Relaxed surfaces of IrBeB3 (Pmn21)

Miller indices refer to the conventional cell with roughly a = 3.8 Å, b = 5.5 Å, c = 4.0 Å. A slab's termination, or an adsorbate's site, needn't be the most stable one. Unless it was free, the lattice is the bulk crystal's, which may come from another functional.

A (010) slab (18 B, 6 Be and 6 Ir atoms), relaxed in PBEsol:
30
Lattice="3.8122 0 0 0 3.9235 0 0 0 29.6514" pbc="T T F"
Be 0 2.895 7.181
B 0 1.098 7.587
Ir 1.906 1.967 8.138
B 0.949 3.911 8.569
B 2.864 3.911 8.569
B 0.971 1.993 10.104
B 2.841 1.993 10.104
Ir 0 0.042 10.629
B 1.906 2.867 11.356
Be 1.906 0.935 11.538
Be 0 2.898 12.632
B 0 0.908 12.827
Ir 1.906 2.008 13.545
B 0.925 0.021 14.097
B 2.887 0.021 14.097
B 0.981 1.983 15.554
B 2.831 1.983 15.554
Ir 0 0.046 16.106
B 1.906 2.87 16.824
Be 1.906 0.937 17.019
Be 0 2.897 18.113
B 0 0.905 18.295
Ir 1.906 2.004 19.022
B 0.935 0.031 19.548
B 2.877 0.031 19.548
B 0.957 1.949 21.083
B 2.855 1.949 21.083
Ir 0 0.005 21.514
B 1.906 3.059 22.065
Be 1.906 0.934 22.471

A (101) slab (24 B, 8 Be and 8 Ir atoms), relaxed in PBEsol with the first 16 atoms held:
40
Lattice="5.4705 0 0 0 5.4737 0 0 0 25.2565" pbc="T T F"
Ir 0.116 1.457 10.642
Ir 2.852 4.017 10.642
B 3.469 0.735 11.242
B 0.734 4.739 11.242
B 2.189 2.008 11.288
B 4.925 3.466 11.288
Be 4.896 0.545 12.628
Be 2.161 4.929 12.628
B 0.821 2.008 12.696
B 3.557 3.466 12.696
Ir 2.93 1.457 13.376
Ir 0.195 4.017 13.376
B 0.813 0.735 13.976
B 5.003 2.008 14.022
B 2.268 3.466 14.022
B 3.548 4.739 13.976
Be 4.622 0.375 7.252
B 1.074 2.301 7.642
B 3.772 3.255 7.675
Ir 2.876 1.432 8.001
Ir 0.131 4.066 7.999
B 0.76 0.714 8.247
B 2.184 3.55 8.312
B 3.389 4.798 8.332
B 4.965 1.968 8.383
Be 2.013 0.469 9.872
Be 4.754 4.97 9.899
B 3.519 2.014 10.019
B 0.791 3.469 10.024
Be 2.283 0.566 15.306
B 3.677 2.02 15.437
Be 4.945 4.89 15.404
B 0.893 3.442 15.477
Ir 0.284 1.394 16.119
Ir 2.958 4.026 16.109
B 0.962 4.793 16.549
B 4.874 3.259 16.55
B 3.701 0.716 16.669
B 2.381 1.999 16.69
Be 2.069 0.374 17.547

A (120) slab (30 B, 10 Be and 10 Ir atoms), relaxed in PBEsol:
50
Lattice="3.9235 0 0 0 9.3857 0 0 0 24.4304" pbc="T T F"
B 3.861 0.308 7.515
Ir 1.981 8.551 7.461
B 1.974 2.924 7.64
Be 0.936 4.566 7.594
Be 2.966 6.219 7.574
B 2.903 4.268 7.764
B 1.083 6.652 7.945
B 2.013 1.191 8.154
Ir 0.044 2.302 8.247
B 0.011 8.003 8.179
B 0.005 6.606 9.373
B 1.985 9.049 9.517
Ir 1.996 5.51 9.575
B 2.853 1.134 9.908
Be 2.901 3.439 9.886
Be 0.946 1.244 10.049
B 0.93 3.553 10.045
B 0.018 5.038 10.539
Ir 0.047 8.55 10.463
B 1.987 7.433 10.62
B 0.02 3.515 11.6
Ir 2.01 2.395 11.715
B 1.981 5.917 11.716
Be 2.891 0.305 12.102
B 0.905 0.428 12.246
B 2.867 7.41 12.185
Be 0.929 7.532 12.328
B 0.019 1.921 12.714
Ir 0.048 5.442 12.716
B 1.982 4.322 12.83
B 0.025 0.405 13.81
B 1.98 2.799 13.891
Ir 2.009 8.673 13.967
B 2.892 4.285 14.385
Be 2.908 6.593 14.381
Be 0.939 4.398 14.544
B 0.891 6.704 14.522
Ir 0.034 2.327 14.855
B 0.023 8.174 14.914
B 1.966 1.232 15.057
Ir 2.006 5.535 16.183
B 0.052 6.646 16.276
B 1.973 9.22 16.252
B 3.045 1.186 16.486
B 0.941 3.569 16.667
Be 2.898 3.271 16.837
B 0.013 4.914 16.791
Be 1.004 1.618 16.856
B 1.899 7.529 16.915
Ir 0.019 8.672 16.969

A (120) slab (30 B, 10 Be and 10 Ir atoms), relaxed in PBEsol:
50
Lattice="3.9235 0 0 0 9.3857 0 0 0 24.4304" pbc="T T F"
B 0.038 0.291 7.523
Ir 2 8.55 7.471
B 1.964 2.907 7.619
Be 0.923 4.545 7.615
Be 2.983 6.214 7.578
B 2.894 4.257 7.767
B 1.099 6.655 7.953
B 1.976 1.19 8.163
B 0.026 7.992 8.152
Ir 0.026 2.305 8.251
B 0.005 6.606 9.377
B 1.984 9.05 9.523
Ir 1.994 5.509 9.573
B 2.843 1.139 9.905
Be 2.892 3.439 9.889
Be 0.937 1.245 10.049
B 0.921 3.55 10.043
B 0.016 5.038 10.54
Ir 0.045 8.55 10.463
B 1.984 7.434 10.621
B 0.013 3.517 11.601
Ir 2.002 2.396 11.714
B 1.974 5.914 11.715
Be 2.886 0.307 12.101
B 0.9 0.43 12.244
B 2.861 7.407 12.186
Be 0.924 7.531 12.33
B 0.012 1.923 12.715
Ir 0.04 5.441 12.716
B 1.975 4.32 12.83
B 0.022 0.404 13.809
B 1.977 2.799 13.891
Ir 2.007 8.673 13.968
B 2.883 4.287 14.388
Be 2.899 6.592 14.382
Be 0.93 4.398 14.542
B 0.882 6.698 14.525
Ir 0.033 2.328 14.858
B 0.023 8.173 14.907
B 1.967 1.232 15.053
Ir 1.988 5.533 16.179
B 0.014 6.648 16.268
B 1.988 9.231 16.278
B 3.06 1.182 16.477
B 0.933 3.58 16.664
Be 2.885 3.292 16.815
B 0.002 4.931 16.811
Be 1.021 1.623 16.852
B 1.999 7.546 16.908
Ir 0.038 8.673 16.96

A (100) slab (36 B, 12 Be and 12 Ir atoms), relaxed in PBEsol:
60
Lattice="3.9235 0 0 0 10.9475 0 0 0 25.8137" pbc="T T F"
B 2.008 10.397 7.884
Be 3.077 0.942 7.968
Be 2.02 5.773 8.027
B 2.914 7.593 8.046
B 0.042 6.269 8.065
B 1.124 7.588 8.061
Ir 0 4.158 8.234
Ir 0.038 9.676 8.182
B 1.016 0.721 8.268
B 0.275 2.133 8.946
B 2.041 8.827 8.893
B 1.946 3.468 9.044
Ir 2.158 1.47 10.047
B 2.887 4.756 10.025
Be 0.956 4.985 10.071
Ir 2.113 6.92 10.111
B 2.973 10.25 10.145
Be 1.06 10.432 10.124
B 2.058 3.487 10.922
B 2.08 8.973 10.908
B 0.17 2.023 10.985
B 0.164 7.48 11.071
Ir 0.145 4.012 11.944
Be 3.039 0.568 11.953
B 1.036 0.752 11.962
Be 3.019 6.018 11.987
B 1.033 6.206 11.985
Ir 0.162 9.491 11.967
B 0.142 2.014 12.878
B 2.094 3.467 12.91
B 0.132 7.48 12.904
B 2.104 8.934 12.935
Ir 2.124 1.457 13.846
B 2.995 4.741 13.829
Be 1.057 4.929 13.827
Ir 2.106 6.936 13.869
B 2.998 10.195 13.852
Be 1.077 10.38 13.861
B 2.125 3.468 14.742
B 2.132 8.924 14.829
B 0.118 1.974 14.905
B 0.096 7.46 14.892
Be 3.021 0.516 15.689
B 1.011 0.698 15.669
Ir 0.151 4.028 15.703
Be 2.918 5.963 15.742
B 0.925 6.192 15.789
Ir 0.196 9.477 15.767
B 3.907 7.48 16.77
B 0.08 2.12 16.921
B 2.237 8.814 16.868
B 2.978 10.226 17.546
Ir 2 1.271 17.632
Ir 1.962 6.79 17.579
B 2.004 4.678 17.749
B 0.952 3.354 17.767
B 3.086 3.36 17.753
Be 0.058 5.174 17.787
Be 1.116 10.005 17.846
B 0.046 0.551 17.93
